Relaxed surfaces of TaC4Ti4 (I4/m)

Miller indices refer to the conventional cell with roughly a = 6.8 Å, c = 4.3 Å. A slab's termination, or an adsorbate's site, needn't be the most stable one. Unless it was free, the lattice is the bulk crystal's, which may come from another functional.

A (001) slab (20 C, 5 Ta and 20 Ti atoms), relaxed in r2SCAN:
45
Lattice="6.9164 0 0 0 6.9164 0 0 0 23.5095" pbc="T T F"
C 2.072 0.7 7.381
C 6.217 2.072 7.381
C 0.7 4.845 7.381
C 4.845 6.217 7.381
Ti 4.222 1.254 7.524
Ti 1.254 2.694 7.524
Ti 5.662 4.222 7.524
Ti 2.694 5.662 7.524
Ta 0 0 7.629
Ti 2.169 0.757 9.626
C 4.156 1.382 9.589
Ti 6.159 2.169 9.626
C 1.382 2.761 9.589
Ta 3.458 3.458 9.568
C 5.534 4.156 9.589
Ti 0.757 4.747 9.626
C 2.761 5.534 9.589
Ti 4.747 6.159 9.626
Ta 0 0 11.755
C 2.074 0.686 11.755
Ti 4.213 1.296 11.755
C 6.23 2.074 11.755
Ti 1.296 2.703 11.755
Ti 5.621 4.213 11.755
C 0.686 4.842 11.755
Ti 2.703 5.621 11.755
C 4.842 6.23 11.755
Ti 2.169 0.757 13.883
C 4.156 1.382 13.92
Ti 6.159 2.169 13.883
C 1.382 2.761 13.92
Ta 3.458 3.458 13.941
C 5.534 4.156 13.92
Ti 0.757 4.747 13.883
C 2.761 5.534 13.92
Ti 4.747 6.159 13.883
Ta 0 0 15.88
Ti 4.222 1.254 15.985
Ti 1.254 2.694 15.985
Ti 5.662 4.222 15.985
Ti 2.694 5.662 15.985
C 2.072 0.7 16.129
C 6.217 2.072 16.129
C 0.7 4.845 16.129
C 4.845 6.217 16.129

A (130) slab (20 C, 5 Ta and 20 Ti atoms), relaxed in r2SCAN:
45
Lattice="4.3048 0 0 2.1524 10.9358 0 0 0 23.8903" pbc="T T F"
C 2.152 10.865 7.445
C 4.305 4.369 7.536
C 2.152 6.623 7.508
C 2.152 2.185 7.573
Ti 4.305 2.226 7.608
Ti 4.305 6.401 7.642
Ti 2.152 0.143 7.684
Ti 2.152 4.328 7.712
Ta 2.152 8.755 7.695
C 2.152 0.017 9.75
Ti 2.152 6.571 9.687
C 2.152 8.755 9.731
Ta 2.152 2.197 9.788
C 2.152 4.366 9.762
Ti 4.305 4.473 9.815
C 4.305 6.547 9.757
Ti 2.152 10.857 9.756
Ti 4.305 8.713 9.878
Ti 2.152 0.032 11.833
Ti 2.152 4.258 11.923
Ta 4.305 6.561 11.945
C 4.305 8.738 11.937
C 2.152 10.926 11.934
C 2.152 2.197 11.957
C 4.305 4.385 11.953
Ti 2.152 8.865 11.968
Ti 4.305 2.155 12.057
Ti 4.305 4.41 14.013
C 4.305 2.17 14.141
Ti 2.152 2.266 14.134
C 4.305 6.576 14.134
Ti 4.305 8.65 14.075
C 2.152 8.757 14.128
Ta 2.152 10.926 14.102
C 2.152 4.368 14.159
Ti 2.152 6.551 14.203
Ti 4.305 2.044 16.206
Ta 2.152 4.368 16.195
Ti 4.305 6.722 16.248
Ti 2.152 8.795 16.178
C 0 0.002 16.317
Ti 4.305 10.897 16.282
C 2.152 2.258 16.446
C 2.152 6.5 16.382
C 4.305 8.754 16.354

A (101) slab (12 C, 3 Ta and 12 Ti atoms), relaxed in r2SCAN:
27
Lattice="5.3433 0 0 0.867 5.2725 0 0 0 25.054" pbc="T T F"
Ti 3.717 4.854 7.597
C 5.371 3.739 7.837
Ti 1.71 2.479 8.282
C 3.559 1.187 8.459
Ta 0.046 0.036 8.851
C 2.694 4.064 9.181
Ti 4.421 2.772 9.499
C 0.914 1.7 9.961
Ti 2.614 0.514 10.351
Ti 1.919 3.307 11.116
C 3.59 2.143 11.425
Ti 5.389 1.04 11.839
C 2.697 5.003 12.166
Ta 4.476 3.8 12.527
C 0.912 2.598 12.888
Ti 2.696 1.288 13.215
C 4.496 0.185 13.629
Ti 1.69 4.294 13.938
Ti 5.471 1.815 14.703
C 1.828 0.628 15.093
Ti 4.532 4.829 15.555
C 0.915 3.536 15.873
Ta 2.696 2.292 16.203
C 4.526 1.141 16.595
Ti 1.899 5.122 16.772
C 3.582 3.862 17.217
Ti 5.236 2.747 17.457

A (100) slab (12 C, 3 Ta and 12 Ti atoms), relaxed in r2SCAN with the first 9 atoms held:
27
Lattice="4.3048 0 0 0 6.9164 0 0 0 24.5934" pbc="T T F"
Ta 2.152 3.458 10.908
C 2.152 5.521 11.589
Ti 0 5.636 11.675
Ti 2.152 0.766 12.189
C 0 0.681 12.303
C 2.152 2.777 12.971
Ti 0 2.692 13.086
Ti 2.152 4.739 13.6
C 0 4.853 13.685
Ta 0 0.201 7.578
C 0 2.087 8.029
Ti 2.152 2.138 8.318
C 2.152 4.116 8.803
Ti 0 4.107 8.883
C 0 6.23 9.414
Ti 2.152 6.127 9.587
Ti 0 1.283 10.219
C 2.152 1.397 10.236
Ta 0 6.914 14.316
C 0 2.061 15.127
Ti 2.152 2.217 15.23
Ti 0 4.26 15.622
C 2.152 4.183 15.766
C 0 6.183 16.419
Ti 2.152 6.152 16.423
Ti 0 1.169 16.978
C 2.152 1.18 17.046

A (100) slab (24 C, 6 Ta and 24 Ti atoms), relaxed in r2SCAN:
54
Lattice="4.3048 0 0 0 13.8328 0 0 0 25.2746" pbc="T T F"
Ta 0 0.232 7.559
C 0 2.097 8.046
C 0 9.185 8.19
Ti 2.152 2.171 8.342
Ti 2.152 9.177 8.283
C 2.152 4.136 8.857
Ti 0 4.172 8.929
Ti 0 11.063 8.882
C 2.152 11.072 8.856
C 0 13.19 9.4
C 0 6.148 9.492
Ti 2.152 6.084 9.647
Ti 2.152 13.082 9.595
Ti 0 8.128 10.03
C 2.152 8.293 10.134
Ti 0 1.307 10.231
C 2.152 1.405 10.238
Ta 2.152 10.37 10.948
Ta 2.152 3.458 10.966
C 2.152 5.527 11.617
C 2.152 12.434 11.566
Ti 0 12.547 11.647
Ti 0 5.627 11.686
Ti 2.152 0.748 12.194
Ti 2.152 7.679 12.173
C 0 0.69 12.273
C 0 7.607 12.28
C 2.152 2.768 13.002
C 2.152 9.684 12.995
Ti 0 2.71 13.08
Ti 0 9.612 13.101
Ti 2.152 4.744 13.627
Ti 2.152 11.664 13.589
C 0 4.856 13.709
C 0 11.764 13.657
Ta 0 0 14.309
Ta 0 6.921 14.327
C 0 2.053 15.036
Ti 2.152 2.151 15.044
C 0 8.998 15.14
Ti 2.152 9.163 15.244
Ti 0 11.207 15.628
Ti 0 4.209 15.68
C 2.152 11.142 15.783
C 2.152 4.101 15.874
Ti 2.152 13.119 16.345
C 0 6.218 16.419
Ti 2.152 6.228 16.392
C 0 13.155 16.418
Ti 0 1.287 16.932
Ti 0 8.114 16.991
C 2.152 8.106 17.085
C 2.152 1.361 17.228
Ta 2.152 3.226 17.716

A (110) slab (12 C, 3 Ta and 12 Ti atoms), relaxed in r2SCAN with the first 9 atoms held:
27
Lattice="4.3048 0 0 2.1524 4.8906 0 0 0 28.5946" pbc="T T F"
Ta 2.152 0 12.341
Ti 2.152 2.809 13.338
C 4.305 2.95 13.318
C 2.152 0.977 14.281
Ti 4.305 0.998 14.422
Ti 4.305 3.893 15.15
C 2.152 3.913 15.291
Ti 2.152 2.082 16.234
C 4.305 1.941 16.254
Ta 2.152 4.746 7.612
C 2.152 2.958 8.352
Ti 4.305 2.963 8.609
C 4.305 0.995 9.313
Ti 2.152 1.013 9.516
Ti 2.152 3.919 10.381
C 4.305 3.905 10.417
C 2.152 1.958 11.373
Ti 4.305 2.059 11.354
Ta 4.305 0.007 17.229
Ti 4.305 2.82 18.195
C 2.152 2.957 18.177
C 4.305 0.985 19.235
Ti 2.152 0.987 19.413
Ti 2.152 3.863 20.014
C 4.305 3.881 20.146
Ti 4.305 2.153 21.025
C 2.152 2.089 21.085
